Relaxed structures: Pnma HfSi(110) on Pm-3m ThTe(110)

1 cell of HfSi(110) on 2 of ThTe(110), with [001] along [1-10]; the film is strained by +4.4% and −1.5% in the plane and −0.6% along its normal. The learned potential PET-MAD placed the film on the substrate, for up to three pairs of terminations. DFT then relaxed up to 6 Å on each side of the interface, with the rest of the substrate held and the rest of the film rigid, and the same atoms of each slab alone.

The interface (14 Hf, 14 Si, 10 Te and 10 Th atoms), relaxed in r2SCAN+rVV10:
48
Lattice="0 5.4475 0 -7.704 0 0 0 0 38.4" pbc="T T F"
Te -5.788 2.73 7.141
Te -1.936 2.73 7.141
Th -3.866 0.008 7.48
Th -0.014 0.008 7.48
Te -5.784 0.001 10.015
Te -1.932 0.001 10.015
Th -3.857 2.727 9.958
Th -0.005 2.727 9.958
Th -3.852 0 12.694
Th 0 0 12.694
Te -5.778 2.724 12.694
Te -1.926 2.724 12.694
Te -1.933 0.018 15.322
Th -3.825 2.718 15.436
Th 0 2.759 15.41
Te -5.8 5.413 15.388
Te -5.638 2.459 17.968
Te -1.889 2.869 18.149
Th -0.272 0.213 18.151
Th -4.067 5.094 18.98
Si -6.537 4.772 20.362
Hf -5.904 2.121 20.771
Hf -1.102 3.489 21.09
Si -0.445 0.837 21.341
Si -3.697 3.544 21.65
Hf -2.959 0.786 22.212
Hf -5.803 4.95 22.831
Si -5.04 2.147 23.203
Si -0.717 4.852 23.394
Hf -7.652 2.183 23.826
Hf -2.872 3.533 24.316
Si -2.116 0.869 24.753
Si -5.445 3.58 25.103
Hf -4.683 0.787 25.49
Hf -7.639 4.884 26
Si -6.851 2.083 26.411
Si -2.5 4.804 26.681
Hf -1.721 2.164 27.128
Hf -4.648 3.481 27.644
Si -3.879 0.798 28.024
Si -7.231 3.544 28.307
Hf -6.45 0.733 28.738
Hf -1.633 4.901 29.188
Si -0.867 2.151 29.821
Hf -3.503 2.176 30.24
Si -4.107 4.866 30.158
Hf -6.307 3.489 30.739
Si -5.654 0.78 31.355

The strained slab of Pnma HfSi(110) alone (14 Hf and 14 Si atoms), relaxed in r2SCAN+rVV10:
28
Lattice="0 5.4475 0 -7.704 0 0 0 0 25.6" pbc="T T F"
Si -6.518 4.932 7.176
Hf -5.876 2.185 7.791
Si -0.387 0.842 8.339
Hf -0.965 3.523 8.282
Si -3.598 3.531 8.686
Hf -2.84 0.781 9.322
Hf -5.743 4.93 9.778
Si -4.957 2.125 10.216
Si -0.606 4.886 10.492
Hf -7.548 2.191 10.891
Hf -2.769 3.524 11.382
Si -2.001 0.871 11.845
Si -5.343 3.586 12.122
Hf -4.578 0.789 12.526
Hf -7.53 4.887 13.056
Si -6.742 2.086 13.467
Si -2.391 4.807 13.737
Hf -1.612 2.167 14.184
Hf -4.54 3.484 14.701
Si -3.77 0.801 15.081
Si -7.122 3.547 15.364
Hf -6.341 0.736 15.795
Hf -1.524 4.904 16.244
Si -0.758 2.154 16.877
Si -3.998 4.869 17.214
Hf -3.394 2.179 17.296
Hf -6.198 3.493 17.796
Si -5.545 0.784 18.412

The interface (14 Hf, 14 Si, 10 Te and 10 Th atoms), relaxed in r2SCAN+rVV10:
48
Lattice="0 5.4475 0 -7.704 0 0 0 0 38.4" pbc="T T F"
Te -5.788 2.73 7.26
Te -1.936 2.73 7.26
Th -3.866 0.008 7.598
Th -0.014 0.008 7.598
Te -5.784 0.001 10.133
Te -1.932 0.001 10.133
Th -3.857 2.727 10.076
Th -0.005 2.727 10.076
Th -3.852 0 12.812
Th 0 0 12.812
Te -5.778 2.724 12.812
Te -1.926 2.724 12.812
Te -1.93 5.434 15.43
Th -0.005 2.713 15.517
Te -5.797 5.444 15.469
Th -3.857 2.718 15.574
Te -1.87 2.673 18.163
Te -5.833 2.793 18.212
Th -0.127 5.385 18.254
Th -4.13 0.471 19.655
Hf -7.536 2.415 20.662
Si -6.659 5.162 20.93
Si -2.438 2.529 21.231
Hf -1.559 5.159 21.786
Hf -4.524 3.792 22.317
Si -3.752 1.01 22.618
Si -7.11 3.725 22.921
Hf -6.342 1.058 23.333
Hf -1.569 2.389 23.876
Si -0.794 5.181 24.3
Si -4.136 2.446 24.595
Hf -3.371 5.117 24.999
Hf -6.315 3.767 25.495
Si -5.546 0.961 25.923
Si -1.204 3.706 26.22
Hf -0.438 1.06 26.611
Hf -3.334 2.374 27.177
Si -2.574 5.148 27.579
Si -5.904 2.453 27.802
Hf -5.135 5.079 28.273
Hf -0.346 3.769 28.759
Si -7.295 1.007 29.139
Si -2.869 3.718 29.665
Hf -2.142 1.032 29.864
Hf -5.096 2.358 30.307
Si -4.304 5.185 30.942
Si -7.654 2.254 31.186
Hf -6.896 5.014 31.255

The strained slab of Pnma HfSi(110) alone (14 Hf and 14 Si atoms), relaxed in r2SCAN+rVV10:
28
Lattice="0 5.4475 0 -7.704 0 0 0 0 24" pbc="T T F"
Hf -7.483 2.282 6.81
Si -6.685 4.948 6.869
Si -2.35 2.451 7.106
Hf -1.553 5.052 7.735
Hf -4.526 3.742 8.202
Si -3.792 0.974 8.38
Si -7.072 3.713 8.927
Hf -6.315 1.026 9.285
Hf -1.532 2.348 9.791
Si -0.774 5.143 10.245
Si -4.091 2.389 10.496
Hf -3.343 5.086 10.903
Hf -6.258 3.734 11.441
Si -5.497 0.931 11.853
Si -1.162 3.673 12.146
Hf -0.396 1.027 12.538
Hf -3.292 2.341 13.104
Si -2.532 5.115 13.505
Si -5.862 2.421 13.729
Hf -5.093 5.046 14.199
Hf -0.304 3.736 14.685
Si -7.253 0.975 15.065
Si -2.827 3.685 15.591
Hf -2.1 0.999 15.791
Hf -5.054 2.325 16.233
Si -4.262 5.152 16.868
Si -7.612 2.221 17.112
Hf -6.854 4.981 17.181
